Relaxed structures: MgTa3B8

In MgTa3B8, every Mg atom was replaced by Zn or Cd. Each began in the structure of MgTa3B8, and the atoms and the lattice relaxed within its symmetry.

MgTa3B8 (P6/mmm), relaxed in r2SCAN-L (VASP):
{"group": "P6/mmm", "cell": {"a": 3.072, "c": 13.597}, "sites": [["B", "4h", "1/3", "2/3", 0.1301], ["B", "4h", "1/3", "2/3", 0.3778], ["Mg", "1a", 0, 0, 0], ["Ta", "1b", 0, 0, 0.5], ["Ta", "2e", 0, 0, 0.2577]]}

ZnTa3B8 (P6/mmm), unstable to distortion according to a learned potential, relaxed in r2SCAN-L (VASP):
{"group": "P6/mmm", "cell": {"a": 3.065, "c": 13.765}, "sites": [["B", "4h", "1/3", "2/3", 0.1337], ["B", "4h", "1/3", "2/3", 0.3789], ["Ta", "1b", 0, 0, 0.5], ["Ta", "2e", 0, 0, 0.2601], ["Zn", "1a", 0, 0, 0]]}

ZnTa3B8 (P6/mmm), unstable to distortion according to a learned potential, relaxed in r2SCAN (VASP):
{"group": "P6/mmm", "cell": {"a": 3.068, "c": 13.668}, "sites": [["B", "4h", "1/3", "2/3", 0.1331], ["B", "4h", "1/3", "2/3", 0.3788], ["Ta", "1b", 0, 0, 0.5], ["Ta", "2e", 0, 0, 0.2602], ["Zn", "1a", 0, 0, 0]]}

CdTa3B8 (P6/mmm), unstable to distortion according to a learned potential, relaxed in r2SCAN-L (VASP) (doubtful: it relaxed to a cell whose proportions differ from the given one's by over 8%):
{"group": "P6/mmm", "cell": {"a": 3.057, "c": 15.741}, "sites": [["B", "4h", "1/3", "2/3", 0.1828], ["B", "4h", "1/3", "2/3", 0.3936], ["Cd", "1a", 0, 0, 0], ["Ta", "1b", 0, 0, 0.5], ["Ta", "2e", 0, 0, 0.2889]]}

CdTa3B8 (P6/mmm), unstable to distortion according to a learned potential, relaxed in r2SCAN (VASP) (doubtful: it relaxed to a cell whose proportions differ from the given one's by over 8%):
{"group": "P6/mmm", "cell": {"a": 3.06, "c": 15.676}, "sites": [["B", "4h", "1/3", "2/3", 0.1834], ["B", "4h", "1/3", "2/3", 0.3938], ["Cd", "1a", 0, 0, 0], ["Ta", "1b", 0, 0, 0.5], ["Ta", "2e", 0, 0, 0.2895]]}

ZnTa3B8 (P6/mmm), held on the lattice of MgTa3B8, relaxed in PBEsol (our DFT code):
{"group": "P6/mmm", "cell": {"a": 3.069, "c": 13.49}, "sites": [["B", "4h", "1/3", "2/3", 0.1326], ["B", "4h", "1/3", "2/3", 0.3785], ["Ta", "1b", 0, 0, 0.5], ["Ta", "2e", 0, 0, 0.2597], ["Zn", "1a", 0, 0, 0]]}

ZnTa3B8 (P6/mmm), held on the lattice of MgTa3B8, relaxed in r2SCAN-L (VASP):
{"group": "P6/mmm", "cell": {"a": 3.072, "c": 13.597}, "sites": [["B", "4h", "1/3", "2/3", 0.1325], ["B", "4h", "1/3", "2/3", 0.3786], ["Ta", "1b", 0, 0, 0.5], ["Ta", "2e", 0, 0, 0.2597], ["Zn", "1a", 0, 0, 0]]}
